Relaxed surfaces of Pt8Ge (I4/mmm)

Miller indices refer to the conventional cell with roughly a = 8.4 Å, c = 4.0 Å. A slab's termination, or an adsorbate's site, needn't be the most stable one. Unless it was free, the lattice is the bulk crystal's, which may come from another functional.

A (301) slab (5 Ge and 40 Pt atoms), relaxed in r2SCAN with the first 9 atoms held:
45
Lattice="8.3229 0 0 4.1615 7.2405 0 0 0 23.3457" pbc="T T F"
Ge 0 0 11.673
Pt 2.747 0 11.673
Pt 5.576 0 11.673
Pt 4.161 2.429 11.651
Pt 6.961 2.399 11.694
Pt 9.685 2.399 11.694
Pt 2.8 4.842 11.652
Pt 5.523 4.842 11.652
Pt 8.323 4.811 11.695
Pt 2.772 3.169 7.094
Pt 5.551 3.169 7.094
Pt 6.931 5.558 7.11
Pt 9.714 5.558 7.11
Pt 1.385 0.738 7.175
Ge 4.161 0.66 7.21
Pt 6.938 0.738 7.175
Pt 8.323 3.162 7.179
Pt 4.161 5.552 7.15
Ge 4.161 3.963 9.22
Pt 2.808 1.61 9.377
Pt 5.515 1.61 9.377
Pt 8.323 6.416 9.381
Pt 8.323 1.568 9.495
Pt 6.893 3.992 9.452
Pt 9.753 3.992 9.452
Pt 5.525 6.386 9.457
Pt 11.121 6.386 9.457
Pt 1.364 0.855 13.889
Pt 6.959 0.855 13.889
Pt 2.732 3.248 13.894
Pt 5.591 3.248 13.894
Pt 4.161 5.672 13.851
Pt 4.161 0.824 13.965
Pt 6.969 5.631 13.969
Pt 9.677 5.631 13.969
Ge 8.323 3.278 14.126
Ge 8.323 6.581 16.135
Pt 2.77 1.682 16.236
Pt 5.553 1.682 16.236
Pt 8.323 1.689 16.196
Pt 4.161 4.078 16.166
Pt 5.546 6.503 16.171
Pt 11.1 6.503 16.171
Pt 6.934 4.072 16.252
Pt 9.712 4.072 16.252

A (211) slab (4 Ge and 32 Pt atoms), relaxed in r2SCAN with the first 12 atoms held:
36
Lattice="6.2078 0 0 -1.8851 8.1356 0 0 0 24.1865" pbc="T T F"
Pt 1.197 1.716 10.722
Pt 0.585 4.417 10.74
Pt -0.044 7.157 10.713
Ge 4.951 2.586 11.634
Pt 3.694 8.035 11.609
Pt 4.323 5.271 11.659
Pt 3.109 0.754 12.528
Pt 2.497 3.455 12.545
Pt 1.853 6.15 12.554
Pt 0.585 1.607 13.422
Pt -0.059 4.301 13.431
Pt -0.672 7.003 13.449
Ge 0.401 0.108 7.205
Pt 4.334 0.973 7.29
Pt 3.673 3.726 7.328
Pt 3.091 6.434 7.281
Pt 1.851 1.856 8.042
Pt 0.592 7.275 7.987
Pt 1.246 4.584 8.072
Pt -0.55 2.707 8.844
Pt -1.182 5.47 8.88
Pt 3.788 0.876 9.903
Pt 3.162 3.545 9.936
Pt 2.518 6.33 9.877
Ge 3.707 5.243 14.139
Pt 4.336 2.477 14.227
Pt 3.06 7.806 14.374
Pt 1.84 3.297 15.226
Pt 2.452 0.63 15.312
Pt 1.111 6.136 15.535
Pt 0.028 1.518 16.13
Pt -0.494 4.146 16.167
Pt -1.274 7.056 16.301
Pt 3.304 5.021 16.53
Pt 3.833 2.339 16.904
Ge 2.546 7.93 16.853

A (310) slab (8 Ge and 64 Pt atoms), relaxed in r2SCAN with the first 30 atoms held:
72
Lattice="7.9001 0 0 1.975 13.1597 0 0 0 24.7994" pbc="T T F"
Pt 3.95 3.542 10.629
Pt 7.9 3.542 10.629
Pt 1.975 7.87 10.636
Pt 5.925 7.87 10.636
Pt 3.95 12.299 10.677
Pt 7.9 12.299 10.677
Pt 1.975 1.722 11.539
Pt 5.925 1.722 11.539
Pt 3.95 6.125 11.49
Pt 7.9 6.125 11.49
Pt 1.975 10.554 11.531
Pt 5.925 10.554 11.531
Ge 0 0 12.4
Ge 3.95 0 12.4
Pt 1.975 4.395 12.374
Pt 5.925 4.395 12.374
Pt 3.95 8.765 12.426
Pt 7.9 8.765 12.426
Pt 3.95 2.606 13.268
Pt 7.9 2.606 13.268
Pt 1.975 7.035 13.309
Pt 5.925 7.035 13.309
Pt 3.95 11.437 13.261
Pt 7.9 11.437 13.261
Pt 1.975 0.861 14.122
Pt 5.925 0.861 14.122
Pt 3.95 5.29 14.163
Pt 7.9 5.29 14.163
Pt 1.975 9.618 14.17
Pt 5.925 9.618 14.17
Pt 3.947 1.799 7.384
Pt 7.905 1.781 7.387
Ge 7.897 10.645 7.464
Pt 5.913 0 8.001
Ge 5.924 6.162 7.984
Pt 1.994 0.156 8.107
Pt 7.681 4.425 8.067
Pt 4.174 4.463 8.09
Pt 5.987 8.769 8.081
Pt 1.881 8.957 8.086
Ge 1.983 5.496 8.258
Pt 2.068 11.54 8.75
Pt 5.836 11.454 8.716
Pt 3.816 7.125 8.823
Pt 1.98 2.903 8.902
Pt 8.04 7.024 8.871
Pt 5.92 2.618 8.969
Pt 3.945 9.738 9.665
Pt 7.876 9.717 9.82
Pt 3.95 0.848 9.902
Pt 7.904 0.864 9.901
Pt 1.975 12.311 14.897
Pt 5.921 12.295 14.898
Pt 5.949 3.442 14.979
Pt 1.98 3.422 15.134
Pt 7.905 10.542 15.83
Pt 5.785 6.136 15.929
Pt 3.946 10.257 15.897
Pt 3.857 1.62 16.05
Pt 2.109 6.035 15.976
Pt 7.989 1.706 16.084
Ge 3.942 7.664 16.541
Pt 4.044 4.203 16.713
Pt 7.838 4.39 16.718
Pt 1.751 8.697 16.71
Pt 6.144 8.735 16.733
Pt 3.931 13.003 16.692
Pt 5.937 0 16.799
Ge 7.901 6.998 16.815
Ge 5.928 2.514 17.336
Pt 1.978 11.361 17.415
Pt 5.92 11.379 17.412

A (112) slab (12 Ge and 96 Pt atoms), relaxed in r2SCAN with the first 42 atoms held:
108
Lattice="11.7704 0 0 0 12.4155 0 0 0 25.4544" pbc="T T F"
Pt 1.926 0.628 10.855
Ge 5.885 0.628 10.855
Pt 9.845 0.628 10.855
Pt 1.926 6.836 10.855
Ge 5.885 6.836 10.855
Pt 9.845 6.836 10.855
Pt 0 5.011 11.467
Pt 3.943 4.995 11.473
Pt 7.828 4.995 11.473
Pt 0 11.218 11.467
Pt 3.943 11.202 11.473
Pt 7.828 11.202 11.473
Pt 1.942 3.098 12.109
Pt 5.885 3.082 12.115
Pt 9.828 3.098 12.109
Pt 1.942 9.306 12.109
Pt 5.885 9.29 12.115
Pt 9.828 9.306 12.109
Ge 0 1.257 12.727
Pt 3.96 1.257 12.727
Pt 7.811 1.257 12.727
Ge 0 7.464 12.727
Pt 3.96 7.464 12.727
Pt 7.811 7.464 12.727
Pt 1.942 5.623 13.345
Pt 5.885 5.639 13.34
Pt 9.828 5.623 13.345
Pt 1.942 11.831 13.345
Pt 5.885 11.847 13.34
Pt 9.828 11.831 13.345
Pt 0 3.711 13.987
Pt 3.943 3.727 13.982
Pt 7.828 3.727 13.982
Pt 0 9.918 13.987
Pt 3.943 9.934 13.982
Pt 7.828 9.934 13.982
Pt 1.926 1.885 14.6
Ge 5.885 1.885 14.6
Pt 9.845 1.885 14.6
Pt 1.926 8.093 14.6
Ge 5.885 8.093 14.6
Pt 9.845 8.093 14.6
Pt 1.879 5.625 7.44
Pt 9.891 5.625 7.44
Ge 0 7.167 7.416
Ge 5.885 11.889 7.384
Pt 0 3.804 7.923
Pt 3.83 3.756 7.927
Pt 7.94 3.756 7.927
Pt 4.029 9.991 7.899
Pt 7.741 9.991 7.899
Ge 0 0.398 7.967
Pt 0 10.435 8.005
Pt 5.885 1.927 8.163
Pt 1.866 1.88 8.409
Pt 9.905 1.88 8.409
Pt 5.885 8.12 8.421
Pt 1.987 8.204 8.366
Pt 9.784 8.204 8.366
Pt 3.825 0.118 8.738
Pt 7.945 0.118 8.738
Pt 4.003 6.294 8.878
Pt 7.768 6.294 8.878
Pt 5.885 4.443 9.538
Pt 2.018 10.645 9.625
Pt 9.752 10.645 9.625
Pt 1.937 4.37 9.75
Pt 9.833 4.37 9.75
Pt 5.885 10.803 9.679
Pt 4.026 2.366 10.241
Pt 7.744 2.366 10.241
Pt 0 8.679 10.199
Pt 0 2.405 10.302
Pt 3.941 8.643 10.279
Pt 7.83 8.643 10.279
Pt 3.941 0.079 15.175
Pt 7.83 0.079 15.175
Pt 0 6.316 15.152
Pt 4.026 6.355 15.214
Pt 7.744 6.355 15.214
Pt 0 0.042 15.255
Pt 1.937 4.351 15.705
Pt 9.833 4.351 15.705
Pt 5.885 10.334 15.775
Pt 2.018 10.491 15.829
Pt 9.752 10.491 15.829
Pt 5.885 4.278 15.916
Pt 4.003 2.427 16.576
Pt 7.768 2.427 16.576
Pt 3.825 8.603 16.717
Pt 7.945 8.603 16.717
Pt 5.885 0.601 17.033
Pt 1.866 6.841 17.045
Pt 9.905 6.841 17.045
Pt 1.987 0.518 17.089
Pt 9.784 0.518 17.089
Pt 5.885 6.794 17.291
Pt 0 10.702 17.449
Pt 0 4.917 17.532
Pt 3.83 4.965 17.527
Pt 7.94 4.965 17.527
Ge 0 8.323 17.487
Pt 4.029 11.146 17.556
Pt 7.741 11.146 17.556
Ge 0 1.554 18.038
Pt 1.879 3.097 18.015
Pt 9.891 3.097 18.015
Ge 5.885 9.247 18.071

A (411) slab (6 Ge and 48 Pt atoms), relaxed in r2SCAN with the first 24 atoms held:
54
Lattice="8.3512 0 0 1.3449 9.114 0 0 0 24.394" pbc="T T F"
Pt 2.714 8.912 10.076
Pt 5.525 8.933 10.094
Pt 8.295 8.933 10.072
Pt 1.345 6.557 10.727
Pt 4.115 6.558 10.705
Pt 6.926 6.579 10.723
Pt 5.504 4.231 11.282
Ge 2.746 4.251 11.298
Pt 8.339 4.271 11.315
Pt 1.377 1.944 11.892
Pt 4.147 1.945 11.87
Pt 6.918 1.924 11.874
Pt 1.313 8.683 12.502
Pt 4.123 8.704 12.52
Pt 6.894 8.683 12.524
Pt 2.702 6.357 13.079
Pt 5.536 6.396 13.112
Ge 8.295 6.377 13.096
Pt 4.115 4.049 13.671
Pt 1.345 4.07 13.667
Pt 6.926 4.07 13.689
Pt 2.746 1.694 14.322
Pt 5.516 1.695 14.3
Pt 8.327 1.716 14.318
Pt 7.314 1.84 7.16
Pt 1.603 2.223 7.277
Pt 4.63 2.226 7.614
Pt 6.936 8.855 7.618
Pt 2.926 0.021 7.704
Ge 9.521 8.762 7.745
Pt 2.659 6.887 8.168
Pt 8.206 6.601 8.329
Pt 5.457 6.758 8.275
Pt 3.978 4.611 8.667
Pt 6.712 4.305 8.754
Pt 1.289 4.475 8.776
Pt 8.342 2.168 9.526
Pt 2.786 2.302 9.613
Ge 5.706 2.096 9.73
Ge 5.335 8.531 14.664
Pt 8.255 8.325 14.781
Pt 2.699 8.459 14.868
Pt 1.4 6.153 15.618
Pt 4.329 6.323 15.64
Pt 7.062 6.016 15.727
Pt 5.584 3.87 16.119
Pt 2.835 4.027 16.065
Pt 8.382 3.741 16.226
Ge 1.52 1.865 16.649
Pt 6.77 1.492 16.69
Pt 4.105 1.772 16.776
Pt 6.411 8.402 16.78
Pt 9.438 8.405 17.117
Pt 3.727 8.788 17.234

A (211) slab (8 Ge and 64 Pt atoms), relaxed in r2SCAN with the first 30 atoms held:
72
Lattice="8.3512 0 0 2.8025 12.0951 0 0 0 25.1055" pbc="T T F"
Pt 6.982 2.208 10.738
Pt 8.384 8.255 10.738
Pt 1.401 2.194 10.755
Pt 4.171 2.214 10.765
Pt 2.803 8.242 10.755
Pt 5.573 8.261 10.765
Pt 2.803 4.494 11.641
Pt 8.384 4.474 11.632
Pt 4.204 10.541 11.641
Pt 9.785 10.522 11.632
Pt 5.573 4.481 11.659
Pt 6.974 10.528 11.659
Pt 8.395 0.635 12.528
Pt 9.797 6.682 12.528
Ge 2.803 0.641 12.553
Pt 5.561 0.647 12.578
Ge 4.204 6.688 12.553
Pt 6.962 6.694 12.578
Pt 1.434 2.848 13.447
Pt 2.835 8.896 13.447
Pt 4.204 2.835 13.464
Pt 6.974 2.854 13.473
Pt 5.605 8.882 13.464
Pt 8.375 8.902 13.473
Pt 2.835 5.115 14.341
Pt 4.236 11.163 14.341
Pt 5.605 5.135 14.35
Pt 8.375 5.121 14.368
Pt 7.006 11.182 14.35
Pt 9.776 11.169 14.368
Pt 5.66 11.61 7.273
Ge 8.286 11.632 7.347
Pt 2.908 11.674 7.677
Pt 6.9 1.708 7.972
Pt 1.475 1.751 8.049
Ge 1.433 5.621 8.025
Pt 4.19 1.686 8.103
Pt 8.375 7.541 8.167
Pt 2.794 7.629 8.167
Pt 5.645 7.602 8.202
Pt 9.679 9.813 8.652
Pt 8.358 3.832 8.835
Pt 5.574 3.841 8.929
Pt 2.814 3.896 8.935
Pt 4.259 9.793 8.888
Pt 6.988 9.868 8.876
Pt 7.015 5.948 9.8
Pt 4.184 6.013 9.813
Pt 8.447 12.069 9.823
Pt 2.742 0.002 9.936
Ge 8.295 0.04 10.056
Ge 7.063 7.289 15.05
Pt 4.265 7.327 15.17
Pt 2.823 1.316 15.293
Pt 8.343 1.381 15.305
Pt 9.713 7.355 15.283
Pt 4.192 3.433 16.17
Pt 1.433 3.488 16.176
Pt 2.82 9.556 16.229
Pt 5.55 9.631 16.217
Pt 6.999 3.497 16.27
Pt 8.481 9.611 16.454
Pt 4.164 11.822 16.904
Pt 7.015 11.795 16.938
Pt 9.785 11.883 16.939
Pt 2.816 5.643 17.003
Ge 5.573 1.708 17.081
Pt 5.532 5.578 17.056
Pt 8.457 5.621 17.134
Pt 6.9 7.75 17.428
Pt 4.149 7.814 17.832
Ge 9.874 7.792 17.759

A (411) slab (12 Ge and 96 Pt atoms), relaxed in r2SCAN with the first 42 atoms held:
108
Lattice="8.3512 0 0 2.6897 18.228 0 0 0 25.038" pbc="T T F"
Ge 0 0 10.722
Pt 5.593 0.02 10.738
Ge 1.345 9.114 10.722
Pt 4.103 9.094 10.705
Pt 6.938 9.134 10.738
Pt 5.448 18.208 10.705
Pt 2.746 6.808 11.293
Pt 5.516 6.787 11.297
Pt 8.327 6.807 11.315
Pt 4.091 15.922 11.293
Pt 6.861 15.901 11.297
Pt 9.672 15.921 11.315
Pt 4.147 4.432 11.947
Pt 6.918 4.432 11.926
Pt 1.377 4.453 11.943
Pt 5.492 13.546 11.947
Pt 8.262 13.546 11.926
Pt 2.722 13.567 11.943
Pt 2.79 2.145 12.536
Ge 5.549 2.126 12.519
Pt 8.307 2.106 12.502
Ge 6.894 11.24 12.519
Pt 9.652 11.22 12.502
Pt 4.135 11.259 12.536
Pt 2.714 8.912 13.095
Pt 5.525 8.933 13.112
Pt 8.295 8.933 13.091
Pt 4.059 18.026 13.095
Pt 6.869 18.047 13.112
Pt 9.64 18.047 13.091
Pt 1.345 6.557 13.745
Pt 4.115 6.558 13.723
Pt 6.926 6.579 13.741
Pt 2.69 15.671 13.745
Pt 5.46 15.672 13.723
Pt 8.271 15.693 13.741
Pt 5.504 4.231 14.3
Ge 2.746 4.251 14.316
Pt 8.339 4.271 14.333
Pt 6.849 13.345 14.3
Ge 4.091 13.365 14.316
Pt 9.684 13.385 14.333
Pt 1.429 4.637 7.292
Pt 4.138 4.871 7.289
Ge 7.091 4.653 7.377
Ge 3.807 7.198 7.727
Pt 8.463 2.329 7.763
Pt 2.865 2.409 7.797
Pt 5.663 2.546 7.8
Pt 6.846 11.447 7.941
Pt 4.14 11.509 7.921
Pt 9.669 11.552 7.877
Pt 2.702 9.305 8.165
Pt 4.317 0.212 8.35
Pt 5.436 9.037 8.311
Pt 4.25 18.204 8.278
Pt 7.12 0.133 8.438
Pt 8.351 9.225 8.399
Pt 7.013 6.925 8.775
Pt 1.477 6.966 8.791
Pt 2.7 16.033 8.902
Pt 8.301 16.112 8.874
Ge 5.523 16.033 8.991
Pt 6.841 13.846 9.295
Pt 9.639 13.779 9.423
Pt 5.575 4.751 9.536
Pt 4.102 13.771 9.452
Pt 2.8 4.687 9.63
Pt 8.355 4.66 9.571
Pt 1.382 2.249 10.182
Pt 4.202 2.341 10.218
Pt 6.973 2.317 10.193
Pt 2.691 11.406 10.206
Pt 8.255 11.501 10.214
Pt 5.515 11.449 10.252
Pt 4.187 1.864 14.824
Pt 6.927 1.916 14.786
Pt 1.4 1.959 14.832
Pt 5.47 11.048 14.845
Pt 8.24 11.024 14.82
Pt 2.709 11.116 14.856
Pt 1.291 8.678 15.408
Pt 6.867 8.614 15.502
Pt 4.087 8.705 15.467
Pt 2.679 17.822 15.586
Pt 5.493 17.814 15.615
Pt 8.291 17.747 15.743
Ge 9.609 15.561 16.047
Pt 4.081 15.56 16.136
Pt 2.614 6.399 16.247
Pt 6.831 15.481 16.164
Pt 5.429 6.44 16.263
Pt 4.091 4.14 16.639
Pt 5.323 13.232 16.6
Pt 7.006 4.328 16.727
Pt 8.126 13.153 16.688
Pt 2.531 13.389 16.76
Pt 1.389 4.06 16.873
Pt 5.596 1.918 17.097
Pt 8.302 1.856 17.117
Pt 2.773 1.813 17.161
Pt 6.779 10.819 17.238
Pt 9.577 10.956 17.241
Ge 8.635 6.168 17.311
Pt 3.98 11.036 17.275
Pt 8.304 8.494 17.749
Pt 2.662 8.728 17.746
Ge 5.351 8.712 17.661

A (111) slab (7 Ge and 56 Pt atoms), relaxed in r2SCAN with the first 21 atoms held:
63
Lattice="9.2127 0 0 -1.6936 9.0557 0 0 0 25.1928" pbc="T T F"
Pt 0.383 2.185 10.957
Ge 2.913 5.231 10.957
Pt 5.442 8.277 10.957
Pt 5.037 0.942 11.514
Pt 7.519 3.931 11.514
Pt 0.836 6.955 11.523
Pt 2.913 2.706 12.039
Pt 5.394 5.695 12.039
Pt -1.31 8.737 12.03
Ge 7.519 1.406 12.596
Pt 0.836 4.453 12.596
Pt 3.296 7.416 12.596
Pt 2.913 0.106 13.154
Pt 5.442 3.131 13.163
Pt 7.95 6.173 13.154
Pt 0.788 1.87 13.679
Pt 3.296 4.913 13.67
Pt 5.825 7.937 13.679
Pt 5.442 0.628 14.236
Pt 7.902 3.591 14.236
Ge 1.219 6.637 14.236
Ge 8.457 0.627 6.906
Pt 6.492 2.259 7.287
Pt -0.117 5.232 7.409
Pt 2.354 8.209 7.409
Pt 1.521 0.55 7.849
Ge 4.542 3.878 7.776
Pt 7.259 7.459 7.849
Pt 2.582 5.506 8.031
Pt -0.136 2.633 8.208
Pt 4.906 8.705 8.208
Pt 4.538 1.318 8.836
Pt 7.058 4.352 8.836
Pt 2.408 2.903 8.913
Pt 5.108 6.155 8.913
Pt 0.447 7.278 8.902
Pt 0.612 4.729 9.94
Pt 2.983 7.584 9.94
Pt 7.121 1.737 9.974
Pt 4.795 3.668 10.313
Pt 2.462 0.499 10.401
Pt 7.481 6.544 10.401
Pt 3.363 2.313 14.791
Pt 5.863 5.325 14.791
Pt -0.663 8.2 14.88
Pt 7.918 1.075 15.219
Pt 1.149 4.284 15.252
Pt 3.519 7.139 15.252
Pt 3.684 4.59 16.291
Pt -0.976 5.714 16.28
Pt 1.723 8.965 16.28
Pt 1.287 1.494 16.357
Pt 6.287 7.516 16.357
Pt 5.961 0.18 16.985
Pt 8.438 3.163 16.985
Pt 1.55 6.363 17.162
Pt 4.304 2.263 17.344
Pt 6.086 4.409 17.344
Ge -0.41 7.99 17.416
Pt 1.778 3.659 17.784
Pt 4.249 6.636 17.784
Pt 8.546 0.554 17.906
Ge 6.581 2.185 18.287
